Relaxed structures: P-31m BaSb2O6(11-20) on Pnma LaGaO3(110)

1 cell of BaSb2O6(11-20) on 1 of LaGaO3(110), with [0001] along [001]; the film is strained by +3.4% and −4.3% in the plane and −0.4% along its normal. The learned potential PET-MAD placed the film on the substrate, for up to three pairs of terminations. DFT then relaxed up to 6 Å on each side of the interface, with the rest of the substrate held and the rest of the film rigid, and the same atoms of each slab alone.

The interface (7 Ba, 18 Ga, 18 La, 96 O and 14 Sb atoms), relaxed in r2SCAN+rVV10:
153
Lattice="5.5103 0 0 0 9.5152 0 0 0 53.76" pbc="T T F"
O 5.397 8.693 7.384
La 0.134 6.468 7.75
O 2.514 6.509 7.958
O 0.97 4.206 8.089
Ga 0.012 0.022 8.924
Ga 2.568 4.84 8.914
O 4.361 5.676 9.627
O 1.175 1.106 9.845
O 4.014 0.464 9.942
O 3.152 3.285 9.9
La 2.814 7.848 9.922
La 0.051 3.336 10.005
O 0.387 7.913 9.951
O 1.58 5.501 10.407
Ga 2.762 1.634 10.887
Ga 0.005 6.353 11.121
O 3.995 7.277 11.908
La 5.508 0.012 12.115
O 1.499 2.657 12.101
O 2.408 0.038 12.156
O 4.237 2.099 12.209
O 5.149 4.754 12.183
La 2.75 4.775 12.319
O 1.208 7.063 12.496
Ga 0 3.183 13.289
Ga 2.755 7.941 13.289
O 4.277 8.883 14.125
La 2.784 1.526 14.311
O 1.233 4.294 14.365
O 3.137 6.325 14.37
O 0.382 1.625 14.451
O 3.988 3.656 14.456
La 0.028 6.424 14.51
O 1.522 8.583 14.696
Ga 0 0.01 15.532
Ga 2.755 4.767 15.532
O 3.988 0.952 16.367
La 5.482 3.11 16.553
O 1.522 5.878 16.607
O 5.129 7.91 16.612
O 2.374 3.209 16.693
O 4.277 5.24 16.699
La 2.727 8.009 16.752
O 1.233 0.652 16.938
Ga 2.755 1.594 17.774
Ga 0 6.352 17.774
O 4.277 2.536 18.61
La 2.784 4.695 18.796
O 1.233 7.463 18.849
O 0.382 4.794 18.935
O 3.988 6.825 18.941
O 3.137 9.494 18.854
La 0.028 0.078 18.994
O 1.522 2.236 19.18
Ga 0 3.178 20.016
Ga 2.755 7.936 20.016
O 3.988 4.12 20.852
La 5.482 6.279 21.038
O 5.129 1.563 21.096
O 1.522 9.047 21.091
La 2.727 1.662 21.237
O 2.374 6.378 21.178
O 4.277 8.409 21.183
O 1.233 3.821 21.422
Ga 5.505 0.017 22.234
Ga 2.747 4.753 22.251
O 4.254 5.633 23.164
O 1.251 1.098 23.316
O 0.354 7.946 23.328
La 2.765 7.909 23.308
O 3.989 0.508 23.416
O 3.112 3.161 23.373
La 0.035 3.207 23.47
O 1.467 5.391 23.637
Ga 0.024 6.385 24.427
Ga 2.726 1.63 24.631
O 4.039 7.246 25.305
La 5.446 9.464 25.406
O 1.448 2.796 25.504
O 4.389 2.109 25.577
La 2.757 4.807 25.631
O 2.336 9.507 25.562
O 1.293 7.094 25.782
O 5.268 4.806 25.865
Ga 5.399 3.124 26.784
Ga 2.778 8.137 26.773
O 4.444 8.786 27.453
La 5.385 6.552 27.59
O 3.594 3.639 27.717
O 3.085 6.362 27.657
O 0.927 2.681 28.277
O 1.602 8.18 28.463
O 1.149 5.268 29.164
Sb 2.402 3.611 29.257
Sb 2.492 6.742 29.52
Ba 5.391 0.532 29.562
O 3.496 5.135 30.098
O 3.526 2.22 30.187
O 3.804 7.973 30.377
O 1.402 3.221 30.988
O 1.49 7.166 31.155
O 1.556 0.41 31.547
Sb 2.643 2.028 31.968
Ba 5.424 5.174 31.961
Sb 2.745 8.412 32.058
O 3.888 0.487 32.455
O 3.805 3.329 32.955
O 3.87 7.076 33.029
O 1.625 2.286 33.664
O 1.687 8.146 33.716
O 1.645 5.183 34.062
Ba -0.001 0.425 34.646
Sb 2.755 3.612 34.646
Sb 2.755 6.753 34.647
O 3.866 5.182 35.229
O 3.859 2.273 35.656
O 3.86 8.091 35.657
O 1.652 3.335 36.283
O 1.651 7.03 36.283
O 1.645 0.425 36.708
Sb 2.755 1.995 37.293
Ba -0.001 5.183 37.292
Sb 2.755 8.37 37.292
O 3.866 0.425 37.875
O 3.86 3.334 38.302
O 3.859 7.031 38.302
O 1.651 2.273 38.929
O 1.652 8.093 38.929
O 1.645 5.183 39.354
Ba -0.001 0.425 39.938
Sb 2.755 3.612 39.938
Sb 2.755 6.753 39.939
O 3.866 5.182 40.521
O 3.859 2.273 40.948
O 3.86 8.091 40.948
O 1.641 3.316 41.575
O 1.643 7.049 41.576
O 1.615 0.425 42.075
Sb 2.758 1.993 42.592
Sb 2.758 8.372 42.592
Ba 0.17 5.182 42.735
O 3.87 0.425 43.212
O 4.025 3.276 43.455
O 4.026 7.091 43.456
O 1.757 2.417 44.281
O 1.756 7.945 44.279
O 1.897 5.182 45.042
Sb 3.168 3.622 45.179
Sb 3.168 6.741 45.18
Ba 5.39 0.421 45.367
O 4.389 5.182 45.457
O 3.819 2.337 46.344
O 3.812 8.024 46.35

The strained slab of P-31m BaSb2O6(11-20) alone (7 Ba, 42 O and 14 Sb atoms), relaxed in r2SCAN+rVV10:
63
Lattice="5.5103 0 0 0 9.5152 0 0 0 32" pbc="T T F"
O 1.654 2.36 6.983
O 1.657 8.019 6.981
O 1.092 5.189 7.91
Ba 0.082 0.43 7.95
Sb 2.318 3.634 8.14
Sb 2.319 6.745 8.139
O 3.591 5.189 8.231
O 3.748 2.445 9.011
O 3.748 7.933 9.011
O 1.49 3.28 9.876
O 1.49 7.101 9.875
O 1.664 0.433 10.07
Ba 5.309 5.191 10.533
Sb 2.767 1.994 10.704
Sb 2.767 8.386 10.703
O 3.94 0.432 11.154
O 3.862 3.33 11.709
O 3.861 7.05 11.709
O 1.71 2.201 12.375
O 1.711 8.179 12.376
O 1.634 5.19 12.757
Ba 5.498 0.432 13.342
Sb 2.744 3.62 13.342
Sb 2.744 6.76 13.343
O 3.855 5.19 13.925
O 3.848 2.281 14.352
O 3.849 8.098 14.352
O 1.64 3.342 14.979
O 1.639 7.037 14.979
O 1.634 0.433 15.403
Sb 2.744 2.002 15.989
Ba 5.498 5.19 15.988
Sb 2.744 8.377 15.988
O 3.855 0.432 16.571
O 3.849 3.341 16.998
O 3.848 7.038 16.998
O 1.639 2.28 17.625
O 1.64 8.1 17.625
O 1.634 5.19 18.049
Ba 5.498 0.432 18.634
Sb 2.744 3.62 18.634
Sb 2.744 6.76 18.634
O 3.855 5.19 19.217
O 3.848 2.281 19.644
O 3.849 8.098 19.644
O 1.63 3.323 20.271
O 1.631 7.056 20.271
O 1.603 0.432 20.771
Sb 2.746 2 21.288
Sb 2.747 8.379 21.287
Ba 0.158 5.19 21.431
O 3.859 0.433 21.908
O 4.013 3.283 22.15
O 4.014 7.098 22.152
O 1.746 2.424 22.977
O 1.744 7.953 22.975
O 1.885 5.189 23.738
Sb 3.157 3.629 23.875
Sb 3.157 6.748 23.876
Ba 5.379 0.429 24.062
O 4.377 5.19 24.152
O 3.808 2.344 25.039
O 3.801 8.031 25.046

The interface (7 Ba, 18 Ga, 18 La, 96 O and 14 Sb atoms), relaxed in r2SCAN+rVV10:
153
Lattice="5.5103 0 0 0 9.5152 0 0 0 51.84" pbc="T T F"
O 5.102 1.419 6.604
La 2.829 1.563 6.704
O 1.742 3.719 6.731
O 1.872 9.005 6.817
Ga 0.242 0.059 7.668
Ga 2.757 4.683 7.851
O 4.142 5.788 8.279
La 0.157 3.271 8.736
La 2.728 7.884 8.716
O 3.957 0.415 8.814
O 1.26 1.199 8.837
O 3.316 3.125 8.797
O 0.288 8.027 8.833
O 1.483 5.425 9.032
Ga 5.452 6.349 9.785
Ga 2.823 1.587 9.934
O 4.006 7.24 10.749
O 5.127 4.717 10.884
La 5.478 9.436 10.906
O 1.574 2.729 10.988
O 2.393 0.014 11.05
O 4.303 2.026 11.105
La 2.724 4.856 11.153
O 1.244 6.99 11.247
Ga 0 3.183 12.117
Ga 2.755 7.941 12.117
O 4.277 8.883 12.953
La 2.784 1.526 13.139
O 1.233 4.294 13.192
O 3.137 6.325 13.198
O 0.382 1.625 13.279
O 3.988 3.656 13.284
La 0.028 6.424 13.338
O 1.522 8.583 13.524
Ga 0 0.01 14.359
Ga 2.755 4.767 14.359
O 3.988 0.952 15.195
La 5.482 3.11 15.381
O 1.522 5.878 15.435
O 5.129 7.91 15.44
O 2.374 3.209 15.521
O 4.277 5.24 15.526
La 2.727 8.009 15.58
O 1.233 0.652 15.766
Ga 2.755 1.594 16.602
Ga 0 6.352 16.602
O 4.277 2.536 17.437
La 2.784 4.695 17.623
O 1.233 7.463 17.677
O 3.137 9.494 17.682
La 0.028 0.078 17.822
O 0.382 4.794 17.763
O 3.988 6.825 17.768
O 1.522 2.236 18.008
Ga 0 3.178 18.844
Ga 2.755 7.936 18.844
O 3.988 4.12 19.679
O 5.129 1.563 19.924
La 5.482 6.279 19.865
O 1.522 9.047 19.919
O 2.374 6.378 20.005
O 4.277 8.409 20.011
La 2.727 1.662 20.064
O 1.233 3.821 20.25
Ga 2.731 4.781 21.043
Ga 5.491 0.001 21.102
O 4.173 5.714 22.039
O 3.056 3.186 22.144
O 3.916 0.461 22.248
La 2.771 7.832 22.15
O 1.194 1.1 22.27
La 0.032 3.29 22.313
O 1.406 5.439 22.309
O 0.344 8.001 22.261
Ga 2.747 1.634 23.308
Ga 0.096 6.427 23.414
O 4.308 2.172 24.274
O 5.36 4.764 24.321
La 2.861 4.873 24.283
O 4.138 7.393 24.269
La 5.449 0.003 24.401
O 1.566 2.751 24.53
O 1.631 7.004 24.452
O 2.42 0.127 24.767
Ga 5.452 3.421 25.64
Ga 2.811 7.98 25.619
O 3.756 4.046 26.332
La 2.858 1.842 26.442
O 5.231 1.69 26.535
O 4.484 8.604 26.581
O 1.663 7.638 27.12
O 1.122 3.578 27.295
O 1.568 0.686 28.126
Sb 0.245 8.571 28.125
Sb 0.232 2.171 28.394
Ba 2.78 5.436 28.416
O 4.679 0.582 28.95
O 4.624 7.177 29.041
O 4.416 3.411 29.227
O 1.234 8.17 29.862
O 1.21 2.622 30.034
O 1.103 5.367 30.402
Ba 2.747 0.592 30.824
Sb 0.004 6.976 30.83
Sb 5.436 3.846 30.924
O 4.276 5.429 31.308
O 4.354 8.271 31.823
O 4.309 2.503 31.882
O 1.022 7.228 32.529
O 0.969 3.587 32.589
O 1.011 0.615 32.925
Sb 5.411 2.185 33.51
Ba 2.657 5.373 33.509
Sb 5.412 8.56 33.509
O 4.3 0.615 34.092
O 4.306 3.524 34.52
O 4.307 7.221 34.519
O 1.006 2.463 35.146
O 1.005 8.283 35.147
O 1.011 5.373 35.571
Ba 2.657 0.615 36.155
Sb 5.412 3.803 36.155
Sb 5.411 6.943 36.156
O 4.3 5.372 36.738
O 4.307 2.463 37.165
O 4.306 8.281 37.166
O 1.005 3.525 37.792
O 1.006 7.22 37.792
O 1.011 0.615 38.217
Sb 5.411 2.185 38.802
Ba 2.657 5.373 38.801
Sb 5.412 8.56 38.801
O 4.3 0.615 39.384
O 4.306 3.524 39.812
O 4.307 7.221 39.811
O 1.014 2.481 40.439
O 1.015 8.264 40.438
O 1.042 5.372 40.938
Sb 5.409 3.804 41.455
Sb 5.409 6.941 41.455
Ba 2.487 0.615 41.598
O 4.297 5.373 42.076
O 4.141 2.523 42.319
O 4.142 8.223 42.318
O 0.901 3.378 43.142
O 0.899 7.364 43.144
O 0.76 0.614 43.905
Sb 4.998 2.173 44.043
Sb 4.998 8.57 44.042
Ba 2.777 5.369 44.23
O 3.778 0.615 44.32
O 4.355 3.457 45.213
O 4.347 7.285 45.207

The interface (7 Ba, 18 Ga, 18 La, 96 O and 14 Sb atoms), relaxed in r2SCAN+rVV10:
153
Lattice="5.5103 0 0 0 9.5152 0 0 0 51.84" pbc="T T F"
O 2.406 6.041 6.586
La 0.14 6.249 6.718
O 4.608 8.413 6.661
O 4.757 4.139 6.848
Ga 3.097 4.709 7.641
Ga 5.481 9.45 7.838
O 1.237 1.104 8.481
O 4.123 5.893 8.738
La 2.917 7.907 8.666
O 4.084 0.525 8.938
La 0.02 3.222 8.887
O 3.028 3.272 8.856
O 1.294 5.295 8.946
O 0.554 7.936 8.856
Ga 2.732 1.595 9.79
Ga 0.038 6.351 9.984
O 4.102 7.419 10.797
O 2.372 0.034 11.007
La 5.49 0.003 11.014
O 1.475 2.617 10.957
O 5.122 4.748 11.038
La 2.717 4.785 11.047
O 4.228 2.115 11.074
O 1.328 6.92 11.305
Ga 0 3.183 12.139
Ga 2.755 7.941 12.139
O 4.277 8.883 12.975
La 2.784 1.526 13.161
O 1.233 4.294 13.214
O 3.137 6.325 13.22
O 0.382 1.625 13.301
O 3.988 3.656 13.306
La 0.028 6.424 13.36
O 1.522 8.583 13.546
Ga 0 0.01 14.381
Ga 2.755 4.767 14.381
O 3.988 0.952 15.217
La 5.482 3.11 15.403
O 2.374 3.209 15.543
O 4.277 5.24 15.548
O 1.522 5.878 15.457
O 5.129 7.91 15.462
La 2.727 8.009 15.602
O 1.233 0.652 15.788
Ga 2.755 1.594 16.623
Ga 0 6.352 16.623
O 4.277 2.536 17.459
La 2.784 4.695 17.645
O 1.233 7.463 17.699
O 3.137 9.494 17.704
La 0.028 0.078 17.844
O 0.382 4.794 17.785
O 3.988 6.825 17.79
O 1.522 2.236 18.03
Ga 0 3.178 18.866
Ga 2.755 7.936 18.866
O 3.988 4.12 19.701
O 5.129 1.563 19.946
La 5.482 6.279 19.887
O 1.522 9.047 19.941
O 2.374 6.378 20.027
O 4.277 8.409 20.033
La 2.727 1.662 20.086
O 1.233 3.821 20.272
Ga 5.506 0.006 21.072
Ga 2.708 4.776 21.116
O 4.018 0.59 22.188
O 1.278 1.048 22.184
O 3.09 3.192 22.236
O 4.081 5.762 22.162
O 0.314 7.953 22.18
La 2.784 7.973 22.219
La 0.012 3.152 22.295
O 1.301 5.247 22.44
Ga 0.013 6.401 23.296
Ga 2.821 1.642 23.453
La 0.082 0.04 24.27
O 1.422 2.667 24.35
O 1.539 6.98 24.324
O 2.622 9.48 24.308
O 4.415 2.17 24.434
La 2.686 4.791 24.47
O 4.291 7.415 24.507
O 5.169 4.834 24.773
Ga 2.652 8.153 25.63
Ga 0.049 3.189 25.652
O 0.967 8.805 26.336
La 0.074 6.576 26.447
O 1.673 3.869 26.644
O 2.443 6.429 26.561
O 4.357 2.859 27.108
O 3.856 8.314 27.285
O 4.302 5.429 28.136
Sb 2.972 3.806 28.154
Ba 5.509 0.664 28.419
Sb 2.971 6.923 28.409
O 1.919 5.34 28.999
O 1.842 2.41 29.069
O 1.651 8.17 29.24
O 3.976 3.393 29.875
O 3.959 7.38 30.041
O 3.844 0.6 30.419
Ba 5.481 5.338 30.844
Sb 2.742 2.205 30.851
Sb 2.669 8.594 30.94
O 1.51 0.658 31.335
O 1.583 3.504 31.842
O 1.542 7.248 31.896
O 3.764 2.462 32.547
O 3.712 8.331 32.604
O 3.75 5.363 32.942
Ba 5.396 0.605 33.527
Sb 2.64 3.793 33.527
Sb 2.64 6.933 33.528
O 1.529 5.363 34.109
O 1.536 2.454 34.537
O 1.535 8.271 34.537
O 3.744 3.515 35.164
O 3.745 7.21 35.164
O 3.75 0.606 35.588
Sb 2.64 2.175 36.173
Ba 5.396 5.363 36.173
Sb 2.64 8.55 36.173
O 1.529 0.605 36.755
O 1.535 3.514 37.183
O 1.536 7.211 37.183
O 3.745 2.453 37.81
O 3.744 8.273 37.81
O 3.75 5.363 38.234
Ba 5.396 0.605 38.819
Sb 2.64 3.793 38.819
Sb 2.64 6.933 38.819
O 1.529 5.363 39.401
O 1.536 2.454 39.829
O 1.535 8.271 39.829
O 3.754 3.496 40.456
O 3.753 7.229 40.456
O 3.78 0.605 40.956
Sb 2.638 2.173 41.472
Sb 2.637 8.552 41.472
Ba 5.226 5.363 41.616
O 1.525 0.606 42.093
O 1.371 3.456 42.335
O 1.37 7.271 42.337
O 3.638 2.597 43.161
O 3.64 8.126 43.16
O 3.499 5.362 43.923
Sb 2.227 3.802 44.06
Sb 2.227 6.921 44.06
Ba 0.005 0.602 44.247
O 1.006 5.363 44.337
O 1.576 2.517 45.224
O 1.583 8.204 45.231
